Relaxed surfaces of PdMnB4Fe3 (P42mc)

Miller indices refer to the conventional cell with roughly a = 3.0 Å, c = 18.6 Å. A slab's termination, or an adsorbate's site, needn't be the most stable one. Unless it was free, the lattice is the bulk crystal's, which may come from another functional.

A (001) slab (8 B, 6 Fe, 2 Mn and 2 Pd atoms, net moment 0.3 μB), relaxed in r2SCAN with the first 8 atoms held:
18
Lattice="2.9579 0 0 0 2.9579 0 0 0 31.2391" pbc="T T F"
Fe 1.479 1.479 12.601
B 0 0 13.226
B 1.479 0 14.228
Fe 0 1.479 14.755
Pd 1.479 0 16.484
Mn 0 1.479 18.145
B 1.479 0 18.796
B 1.479 1.479 19.781
Pd 0 1.479 7.19
Mn 1.479 0 8.794
B 0 1.479 9.459
B 1.479 1.479 10.433
Fe 0 0 11.047
Fe 0 0 20.4
Fe 1.479 1.479 21.936
B 0 0 22.595
B 0 1.479 23.669
Fe 1.479 0 24.009

A (001) slab (8 B, 6 Fe, 2 Mn and 2 Pd atoms, net moment 0.2 μB), relaxed in r2SCAN with the first 8 atoms held:
18
Lattice="2.9579 0 0 0 2.9579 0 0 0 31.3082" pbc="T T F"
B 0 0 11.565
B 1.479 0 12.567
Fe 0 1.479 13.094
Pd 1.479 0 14.824
Mn 0 1.479 16.484
B 1.479 0 17.136
B 1.479 1.479 18.12
Fe 0 0 18.732
Mn 1.479 0 7.134
B 0 1.479 7.771
B 1.479 1.479 8.776
Fe 0 0 9.39
Fe 1.479 1.479 10.943
Fe 1.479 1.479 20.292
B 0 0 20.891
B 0 1.479 21.907
Fe 1.479 0 22.451
Pd 0 1.479 24.086

A (112) slab (48 B, 36 Fe, 12 Mn and 12 Pd atoms), relaxed in r2SCAN with the first 36 atoms held:
108
Lattice="4.1831 0 0 0 19.1512 0 0 0 25.483" pbc="T T F"
B 3.137 5.774 11.222
B 3.137 15.349 11.222
Fe 1.046 6.288 11.337
Fe 1.046 15.863 11.337
B 0 1.845 11.414
B 2.092 11.421 11.414
Fe 2.092 2.442 11.548
Fe 0 12.017 11.548
Pd 3.137 7.976 11.715
Pd 3.137 17.551 11.715
Fe 0 3.958 11.887
Fe 2.092 13.533 11.887
B 2.092 4.567 12.024
B 0 14.143 12.024
Mn 1.046 0.021 12.078
Mn 1.046 9.596 12.078
B 3.137 0.656 12.22
B 3.137 10.232 12.22
B 1.046 5.317 13.263
B 1.046 14.893 13.263
Fe 3.137 5.831 13.378
Fe 3.137 15.406 13.378
B 2.092 1.389 13.455
B 0 10.964 13.455
Fe 0 1.985 13.589
Fe 2.092 11.561 13.589
Pd 1.046 7.519 13.756
Pd 1.046 17.094 13.756
Fe 2.092 3.501 13.928
Fe 0 13.076 13.928
B 0 4.11 14.065
Mn 3.137 9.139 14.119
B 2.092 13.686 14.065
Mn 3.137 18.715 14.119
B 1.046 0.199 14.261
B 1.046 9.775 14.261
B 3.126 6.703 7.182
B 3.148 16.278 7.182
Fe 0.991 7.235 7.34
Fe 1.101 16.81 7.34
B 4.155 2.851 7.385
B 2.12 12.427 7.385
Fe 2.022 3.383 7.589
Pd 3.131 8.858 7.622
Fe 0.07 12.959 7.589
Pd 3.144 18.433 7.623
B 2.073 5.47 7.737
B 0.019 15.046 7.737
Mn 1.019 0.928 7.834
Mn 1.073 10.504 7.833
Fe 4.152 4.876 7.87
Fe 2.123 14.451 7.87
B 3.123 1.596 7.971
B 3.152 11.172 7.97
B 1.06 6.202 9.166
B 1.031 15.778 9.166
B 2.095 2.249 9.331
Fe 3.121 6.769 9.303
B 4.18 11.824 9.331
Fe 3.153 16.344 9.303
Fe 4.168 2.893 9.544
Fe 2.106 12.468 9.544
Pd 1.038 8.45 9.675
Pd 1.054 18.025 9.675
Fe 2.094 4.409 9.845
Fe 4.181 13.984 9.845
Mn 3.147 0.475 9.982
B 0.003 5.022 10.001
Mn 3.127 10.05 9.982
B 2.089 14.597 10.001
B 1.048 1.111 10.16
B 1.044 10.687 10.159
B 3.121 4.864 15.295
B 3.154 14.439 15.295
B 0.006 0.912 15.496
Fe 1.028 5.389 15.471
B 2.085 10.488 15.496
Fe 1.064 14.964 15.471
Fe 2.104 1.521 15.638
Fe 4.17 11.097 15.638
Pd 3.124 7.07 15.826
Pd 3.151 16.646 15.826
Fe 0.002 3.047 15.923
Fe 2.089 12.622 15.923
B 2.06 3.688 16.108
B 0.032 13.263 16.108
Mn 1.028 8.668 16.171
Mn 1.064 18.244 16.171
B 3.134 9.333 16.35
B 3.141 18.909 16.35
B 1.052 4.383 17.517
Fe 3.178 4.877 17.486
B 1.04 13.958 17.517
Fe 3.097 14.452 17.486
Fe 0.052 1.063 17.622
Fe 2.04 10.639 17.621
B 2.132 0.465 17.716
B 4.143 10.04 17.716
Pd 1.033 6.619 17.845
Pd 1.059 16.195 17.845
Fe 2.156 2.587 17.894
Fe 4.119 12.162 17.895
B 0.044 3.107 18.091
B 2.047 12.682 18.091
Mn 3.093 8.191 18.323
B 1.043 8.868 18.332
Mn 3.182 17.767 18.323
B 1.049 18.444 18.332

A (110) slab (40 B, 30 Fe, 10 Mn and 10 Pd atoms), relaxed in r2SCAN:
90
Lattice="4.1831 0 0 0 18.6888 0 0 0 24.7377" pbc="T T F"
Mn 3.103 1.641 7.054
Pd 1.044 0.03 7.196
B 1.048 2.29 7.208
B 1.051 16.522 7.208
Fe 3.185 17.079 7.227
B 2.113 15.434 7.994
B 4.145 3.287 8.07
B 2.048 5.93 8.227
B 0.032 12.782 8.167
Fe 0.03 14.87 8.246
Fe 2.045 3.841 8.291
Fe 4.117 5.382 8.315
Fe 2.166 13.356 8.26
B 1.033 7.064 9.03
Mn 3.174 10.985 9.006
B 1.067 11.67 8.981
Pd 1.053 9.305 9.139
Fe 3.093 7.536 9.184
B 3.119 16.436 9.238
Pd 3.133 0.04 9.293
Mn 1.034 1.644 9.295
B 3.138 2.313 9.262
Fe 1.06 17.016 9.278
B 2.09 12.596 10.186
Fe 4.175 3.88 10.322
Fe 2.092 5.426 10.342
B 0.032 6.092 10.282
Fe 0.015 13.277 10.267
Fe 2.085 14.822 10.272
B 4.171 15.466 10.318
B 2.086 3.254 10.352
Fe 1.07 7.631 11.229
Pd 3.147 9.334 11.201
Mn 1.042 10.974 11.176
B 3.14 11.643 11.221
B 3.161 7.068 11.329
Fe 3.119 16.988 11.347
Pd 1.035 0.001 11.425
Mn 3.133 1.64 11.413
B 1.045 2.281 11.408
B 1.028 16.452 11.374
B 0.004 12.609 12.301
Fe 2.096 13.234 12.299
B 0.004 3.265 12.437
Fe 2.095 3.89 12.439
Fe 0.001 5.448 12.371
B 2.091 6.093 12.371
Fe 0.001 14.793 12.367
B 2.091 15.438 12.367
Pd 1.035 9.345 13.312
Mn 3.133 10.984 13.324
B 1.045 11.625 13.329
B 1.028 7.108 13.364
Fe 3.119 7.644 13.391
B 3.161 16.412 13.409
B 3.14 2.299 13.516
Fe 1.07 16.975 13.509
Pd 3.147 18.678 13.537
Mn 1.042 1.63 13.561
B 4.171 6.122 14.419
B 2.086 12.598 14.386
Fe 4.175 13.224 14.416
Fe 2.092 14.77 14.395
Fe 0.015 3.933 14.471
Fe 2.085 5.478 14.466
B 0.032 15.437 14.456
B 2.09 3.251 14.552
Pd 3.134 9.384 15.445
Mn 1.034 10.988 15.443
B 3.12 7.092 15.499
Fe 1.061 7.671 15.459
B 3.139 11.657 15.475
Fe 3.093 16.88 15.553
Pd 1.053 18.65 15.599
Mn 3.174 1.641 15.732
B 1.033 16.408 15.707
B 1.068 2.326 15.757
Fe 2.046 13.185 16.447
Fe 4.118 14.726 16.422
Fe 2.166 4.011 16.478
Fe 0.03 5.526 16.491
B 2.048 15.275 16.511
B 0.032 3.437 16.571
B 2.113 6.089 16.744
B 4.146 12.63 16.667
B 1.051 7.176 17.53
Fe 3.185 7.734 17.511
Pd 1.045 9.374 17.542
B 1.049 11.634 17.53
Mn 3.104 10.985 17.683

A (111) slab (48 B, 36 Fe, 12 Mn and 12 Pd atoms, net moment 0.2 μB), relaxed in r2SCAN with the first 40 atoms held:
108
Lattice="4.1831 0 0 2.0915 18.8055 0 0 0 26.6419" pbc="T T F"
Mn 1.046 0.835 11.115
B 3.137 1.482 11.188
B 4.183 11.864 11.297
Fe 2.092 12.471 11.365
Fe 4.183 14.015 11.538
B 2.092 14.635 11.607
B 1.046 6.229 11.719
Fe 3.137 6.752 11.777
Pd 1.046 8.471 11.97
Mn 3.137 10.122 12.154
B 5.229 10.769 12.227
B 2.092 2.345 12.336
Fe 4.183 2.952 12.404
Fe 2.092 4.496 12.577
B 4.183 5.116 12.647
B 3.137 15.515 12.758
Fe 5.229 16.039 12.817
Pd 3.137 17.758 13.009
Mn 3.137 0.602 13.194
B 1.046 1.25 13.266
B 2.092 11.631 13.376
Fe 4.183 12.238 13.444
Fe 2.092 13.782 13.616
B 4.183 14.403 13.686
B 3.137 5.996 13.797
Fe 1.046 6.52 13.856
Pd 3.137 8.239 14.048
Mn 5.229 9.889 14.233
B 3.137 10.536 14.305
B 4.183 2.112 14.415
Fe 2.092 2.719 14.483
Fe 4.183 4.263 14.656
B 2.092 4.884 14.725
B 5.229 15.283 14.837
Fe 3.137 15.806 14.895
Pd 5.229 17.525 15.088
Mn 1.046 0.37 15.272
B 3.137 1.017 15.345
B 4.183 11.398 15.454
Fe 2.092 12.006 15.522
B 4.205 12.421 7.173
Fe 2.154 12.99 7.347
Fe 4.231 14.453 7.516
B 2.121 15.042 7.469
B 1.032 6.715 7.606
Fe 3.08 7.259 7.7
Pd 1.039 8.908 7.811
Mn 3.163 10.581 7.839
B 5.243 11.245 7.899
B 2.058 2.903 8.231
B 4.162 5.548 8.287
Fe 4.109 3.456 8.375
B 3.146 16.026 8.449
Fe 2.058 4.971 8.485
Fe 5.269 16.481 8.654
Mn 3.102 1.053 8.903
Pd 3.13 18.214 8.864
B 1.024 1.723 8.956
B 2.094 12.048 9.188
Fe 4.201 12.708 9.338
Fe 2.095 14.233 9.516
B 4.157 14.896 9.547
B 3.149 6.434 9.625
Fe 1.028 7.01 9.706
Pd 3.128 8.721 9.886
Mn 5.22 10.345 10.024
B 3.136 10.992 10.126
B 4.184 2.523 10.235
Fe 2.077 3.186 10.37
Fe 4.183 4.724 10.5
B 2.095 5.351 10.587
B 5.214 15.75 10.693
Fe 3.118 16.305 10.705
Pd 5.22 18.005 10.904
Fe 4.191 13.552 15.709
B 2.103 14.181 15.754
B 1.03 5.766 15.866
Fe 3.121 6.307 15.982
Pd 1.034 8.018 16.156
Mn 3.126 9.65 16.317
B 5.23 10.332 16.423
B 2.095 1.865 16.491
Fe 4.192 2.483 16.567
Fe 2.092 4.03 16.689
B 4.151 4.685 16.804
B 3.159 15.017 16.931
Fe 5.219 15.593 16.974
Pd 3.14 17.326 17.163
Mn 3.146 0.138 17.359
B 1.042 0.811 17.469
Fe 4.135 11.749 17.56
B 2.056 11.187 17.711
Fe 2.052 13.336 17.735
Fe 1.085 6.018 18.043
B 4.173 13.842 18.023
B 3.142 5.527 18.128
Pd 3.123 7.786 18.204
B 3.124 10.065 18.442
Mn 5.182 9.407 18.508
Fe 2.137 2.238 18.59
Fe 4.244 3.783 18.699
B 4.215 1.652 18.753
B 2.132 4.322 18.838
B 5.213 14.856 18.95
Fe 3.086 15.41 18.977
Pd 5.23 17.066 19.222
B 3.134 0.544 19.488
Mn 3.173 18.68 19.557
